Relaxed surfaces of YTe2Sb4 (R-3m)

Miller indices refer to the conventional cell with roughly a = 4.3 Å, c = 42.4 Å. A slab's termination, or an adsorbate's site, needn't be the most stable one. Unless it was free, the lattice is the bulk crystal's, which may come from another functional.

A (1 0 -1 10) slab (16 Sb, 8 Te and 4 Y atoms), relaxed in r2SCAN+D4:
28
Lattice="4.2661 0 0 0 18.8209 0 0 0 25.7881" pbc="T T F"
Sb 0 4.198 7.84
Sb 2.133 2.304 8.32
Te 0 18.11 8.319
Te 0 13.921 8.551
Y 2.133 15.979 8.839
Sb 0 9.692 9.912
Sb 2.133 11.6 9.961
Sb 2.133 6.894 10.264
Sb 0 4.982 10.563
Te 2.133 2.054 11.23
Y 0 18.626 11.255
Te 2.133 16.568 11.784
Sb 0 13.874 12.705
Sb 0 9.295 12.855
Sb 2.133 11.943 12.933
Sb 2.133 7.364 13.083
Te 0 4.67 14.004
Y 2.133 2.613 14.533
Te 0 0.363 14.558
Sb 2.133 16.257 15.225
Sb 0 14.344 15.524
Sb 0 9.639 15.827
Sb 2.133 11.547 15.876
Y 0 5.259 16.949
Te 2.133 7.317 17.237
Sb 0 0.114 17.468
Te 2.133 3.129 17.469
Sb 2.133 17.041 17.948

A (0001) slab (4 Sb, 2 Te and 1 Y atoms), relaxed in r2SCAN+D4 with the first 3 atoms held:
7
Lattice="4.2661 0 0 -2.1331 3.6946 0 0 0 26.9986" pbc="T T F"
Sb 2.133 1.232 11.663
Sb 0 0 13.202
Te 0 2.463 15.736
Sb 0 0 7.672
Sb 0 2.463 9.213
Y 2.133 1.232 17.617
Te 0 0 19.349

A (21-37) slab (32 Sb, 16 Te and 8 Y atoms), relaxed in r2SCAN+D4:
56
Lattice="11.2871 0 0 -5.6435 14.6007 0 0 0 24.9505" pbc="T T F"
Te 3.231 0.358 7.457
Te 4.227 11.513 7.459
Sb -0.734 7.326 7.81
Sb 7.696 5.082 7.928
Sb 1.26 9.3 7.855
Y -4.892 13.48 7.919
Sb 5.665 3.08 8.089
Te 0 11.819 8.462
Te 10.291 0.973 8.977
Sb -2.447 9.085 9.114
Y 2.524 13.412 9.058
Sb 3.906 5.079 9.163
Sb 1.645 3.372 9.423
Sb 6.604 7.343 9.449
Sb 4.852 9.639 10.028
Y -1.63 14.047 10.118
Te 6.483 1.24 10.231
Sb 2.402 8.159 10.33
Sb 8.793 4.198 10.415
Sb 0.008 5.656 10.404
Te -4.052 12.327 10.494
Te 2.48 1.718 11.694
Y 5.581 14.572 11.721
Sb -1.51 8.382 11.849
Sb 0.821 10.023 11.796
Te 3.189 12.71 11.84
Sb 4.778 4.511 11.851
Sb 7.207 6.08 12.06
Sb 5.693 8.833 12.89
Te 9.711 2.203 13.111
Sb 3.123 6.53 13.102
Sb -3.166 10.401 13.1
Y 7.319 0.34 13.229
Sb 0.791 4.889 13.155
Te -0.868 13.194 13.256
Te 5.665 2.585 14.456
Sb 1.605 9.257 14.547
Sb 4.106 10.714 14.536
Sb -0.79 6.754 14.621
Te -4.871 13.673 14.72
Y 3.242 0.866 14.833
Sb 8.048 5.273 14.922
Sb 6.296 7.57 15.501
Sb -0.033 11.541 15.528
Sb 4.059 5.828 15.836
Sb -2.293 9.833 15.788
Y 10.376 1.5 15.892
Te 2.609 13.94 15.974
Te 1.612 3.094 16.488
Sb -4.052 11.833 16.861
Y 6.504 1.432 17.032
Sb 5.203 9.83 17.022
Sb 0.352 5.612 17.096
Sb 2.346 7.586 17.141
Te 8.672 3.399 17.491
Te -1.619 14.554 17.494

A (10-10) slab (56 Sb, 28 Te and 14 Y atoms), relaxed in r2SCAN+D4 with the first 14 atoms held:
98
Lattice="4.2661 0 0 0 42.6975 0 0 0 33.7728" pbc="T T F"
Te 2.133 1.806 16.271
Sb 2.133 8.353 16.271
Y 2.133 14.232 16.271
Sb 2.133 20.112 16.271
Te 2.133 26.659 16.271
Sb 2.133 32.805 16.271
Sb 2.133 38.357 16.271
Sb 0 4.34 17.502
Sb 0 9.892 17.502
Te 0 16.039 17.502
Sb 0 22.586 17.502
Y 0 28.465 17.502
Sb 0 34.344 17.502
Te 0 40.891 17.502
Te 0 12.064 7.218
Sb 0 17.702 7.822
Y 2.133 13.469 8.609
Sb 2.133 19.452 8.684
Te 2.133 25.908 8.693
Sb 2.133 31.992 8.971
Sb 2.133 7.416 9.16
Te 0 15.588 9.735
Te 0 40.642 9.74
Y 0 27.592 9.85
Sb 0 33.73 9.852
Sb 0 9.188 9.988
Sb 0 3.876 10.268
Sb 0 21.985 10.376
Te 2.133 29.76 10.771
Y 2.133 42.143 11.007
Te 2.133 12.15 11.289
Sb 2.133 18.261 11.304
Sb 2.133 23.715 11.277
Sb 2.133 5.49 11.405
Sb 2.133 36.397 11.603
Te 0 1.634 12.015
Sb 0 19.878 12.43
Sb 0 32.624 12.496
Y 0 13.918 12.571
Te 0 26.47 12.569
Sb 0 38.08 12.568
Sb 0 8.098 12.675
Sb 2.133 34.255 13.599
Sb 2.133 9.754 13.732
Te 2.133 15.788 13.674
Y 2.133 28.324 13.742
Te 2.133 40.958 13.755
Sb 2.133 22.364 13.914
Sb 2.133 4.154 14.041
Te 0 30.121 14.904
Y 0 0.007 14.974
Sb 0 5.813 15.042
Sb 0 23.984 14.966
Te 0 12.308 15.164
Sb 0 18.491 15.161
Sb 0 36.748 15.16
Sb 2.133 5.95 18.613
Sb 2.133 24.206 18.612
Te 2.133 30.39 18.609
Sb 2.133 36.884 18.731
Sb 2.133 18.713 18.806
Y 2.133 42.69 18.799
Te 2.133 12.577 18.869
Sb 0 38.543 19.732
Sb 0 20.334 19.859
Te 0 1.739 20.017
Y 0 14.374 20.031
Sb 0 32.944 20.041
Te 0 26.909 20.099
Sb 0 8.443 20.174
Sb 2.133 34.599 21.098
Sb 2.133 4.617 21.205
Te 2.133 16.228 21.204
Y 2.133 28.78 21.201
Sb 2.133 10.074 21.277
Sb 2.133 22.819 21.343
Te 2.133 41.064 21.758
Sb 0 6.3 22.17
Sb 0 37.207 22.368
Sb 0 18.982 22.496
Sb 0 24.437 22.469
Te 0 30.548 22.483
Y 0 0.554 22.766
Te 0 12.937 23.002
Sb 2.133 20.712 23.396
Sb 2.133 38.821 23.504
Sb 2.133 33.509 23.784
Sb 2.133 8.967 23.92
Y 2.133 15.105 23.923
Te 2.133 2.056 24.033
Te 2.133 27.11 24.038
Sb 0 35.282 24.613
Sb 0 10.706 24.802
Te 0 16.789 25.08
Sb 0 23.246 25.089
Y 0 29.229 25.164
Sb 2.133 24.996 25.95
Te 2.133 30.634 26.555

A (10-17) slab (16 Sb, 8 Te and 4 Y atoms), relaxed in r2SCAN+D4 with the first 14 atoms held:
28
Lattice="4.2661 0 0 -2.1331 16.6397 0 0 0 25.0638" pbc="T T F"
Sb 0 1.16 10.81
Sb 0 5.869 10.838
Te 0 10.629 10.834
Y 2.133 12.812 10.952
Sb 2.133 3.115 11.066
Sb 2.133 7.823 11.094
Te 0 14.994 11.069
Sb 2.133 3.074 13.97
Sb 2.133 7.783 13.998
Te 2.133 12.543 13.994
Y 0 14.726 14.112
Te 0 0.269 14.23
Sb 0 5.029 14.226
Sb 0 9.737 14.254
Te 2.133 8.46 7.885
Y 0 10.576 7.942
Te 2.133 12.746 7.869
Sb 0 0.907 7.978
Sb 0 5.601 7.998
Sb 2.133 3.67 8.185
Sb 0 15.605 8.171
Sb 2.133 7.228 16.879
Sb 2.133 11.932 16.893
Y 0 0.321 17.122
Sb 0 5.297 17.066
Sb 0 9.99 17.086
Te 2.133 2.437 17.179
Te 0 14.791 17.195

A (2 0 -2 11) slab (28 Sb, 14 Te and 7 Y atoms), relaxed in r2SCAN+D4 with the first 19 atoms held:
49
Lattice="4.2661 0 0 -2.1331 31.5241 0 0 0 26.953" pbc="T T F"
Y 0 14.968 11.322
Te 2.133 17.128 11.658
Sb 0 19.946 11.681
Sb 2.133 21.865 12.131
Sb 0 24.628 12.18
Sb 2.133 26.547 12.631
Te 0 29.364 12.654
Y 0 0 12.99
Te 2.133 2.16 13.326
Sb 0 4.977 13.349
Sb 2.133 6.897 13.799
Sb 0 9.659 13.848
Sb 2.133 11.579 14.299
Te 0 14.396 14.322
Y 2.133 16.556 14.658
Te 0 18.716 14.994
Sb 2.133 21.533 15.017
Sb 0 23.452 15.467
Sb 2.133 26.215 15.516
Te 0 10.664 7.84
Te 0 14.958 8.292
Y 2.133 12.77 8.368
Sb 2.133 17.96 8.83
Sb 0 19.914 8.83
Sb 2.133 22.696 9.32
Sb 0 24.635 9.326
Te 2.133 27.521 9.508
Y 0 29.621 9.766
Te 0 0.269 9.938
Sb 2.133 3.118 10.517
Sb 0 5.072 10.513
Sb 0 9.717 10.696
Sb 2.133 7.801 10.762
Te 2.133 12.791 11.308
Sb 0 28.158 15.876
Te 2.133 31.304 16.145
Y 2.133 2.09 16.389
Sb 2.133 6.963 16.706
Sb 0 8.889 16.687
Te 0 3.923 17.119
Sb 2.133 11.594 17.194
Sb 0 13.514 17.19
Te 2.133 16.35 17.74
Y 0 18.507 17.878
Te 2.133 20.623 18.124
Sb 0 23.487 18.328
Sb 2.133 25.431 18.339
Sb 0 28.24 18.746
Sb 2.133 30.184 18.804

A (1 2 -3 11) slab (32 Sb, 16 Te and 8 Y atoms), relaxed in r2SCAN+D4:
56
Lattice="11.2871 0 0 -4.0311 15.1255 0 0 0 26.5966" pbc="T T F"
Te -0.148 12.719 7.235
Sb 8.038 2.661 8.284
Sb -1.602 6.578 8.37
Te 7.049 11.469 8.677
Y 2.212 13.39 8.691
Te 8.737 0.001 8.82
Sb -0.655 3.823 8.883
Sb 0.341 8.473 9.291
Sb 5.574 5.938 9.488
Y -1.769 12.595 9.696
Sb 4.059 1.952 9.859
Te 3.078 10.967 10.119
Sb 7.797 7.617 10.219
Sb 6.479 3.355 10.625
Sb 1.533 6.184 10.567
Sb -0.018 1.934 10.987
Te 0.597 14.476 10.992
Y 5.724 12.098 11.185
Sb 4.016 7.346 11.454
Te -0.82 10.237 11.45
Sb 2.431 3.137 11.932
Sb 8.805 5.689 12.089
Te -3.186 13.666 12.258
Sb 7.397 1.225 12.468
Y 1.662 11.815 12.616
Sb 0.003 7.004 12.856
Te 6.414 9.773 13.078
Sb 9.742 2.73 13.273
Sb 4.77 5.305 13.324
Te 4.067 13.387 13.519
Sb 3.222 1.031 13.741
Y -2.468 11.346 13.981
Sb 7.115 6.81 14.128
Te 2.38 9.494 14.339
Sb 5.707 2.346 14.508
Sb 0.794 4.898 14.664
Sb 10.496 0.689 15.143
Te 0.014 12.923 15.146
Y 4.757 11.062 15.412
Sb 3.243 6.101 15.61
Te -1.403 8.685 15.604
Sb 1.692 1.85 16.029
Sb 8.033 4.68 15.971
Sb 6.715 0.417 16.377
Te 7.403 12.194 16.478
Sb -0.834 6.083 16.738
Y 0.962 10.566 16.9
Sb 8.938 2.097 17.109
Sb -1.147 14.687 17.306
Sb 3.879 4.212 17.713
Te 5.775 8.034 17.777
Y 8.269 9.77 17.906
Te 3.431 11.692 17.92
Sb 4.827 1.457 18.227
Sb 6.474 5.374 18.313
Te -0.658 10.442 19.362
